Relaxed crystal structures

BaGe2 (P4332), relaxed in PBE:
{"group": "P4_332", "cell": {"a": 7.001}, "sites": [["Ba", "4a", 0.125, 0.125, 0.125], ["Ge", "8c", 0.4276, 0.4276, 0.4276]]}

BaGeSi (P213), relaxed in PBE:
{"group": "P2_13", "cell": {"a": 6.875}, "sites": [["Ba", "4a", 0.1201, 0.1201, 0.1201], ["Ge", "4a", 0.4225, 0.4225, 0.4225], ["Si", "4a", 0.8261, 0.8261, 0.8261]]}
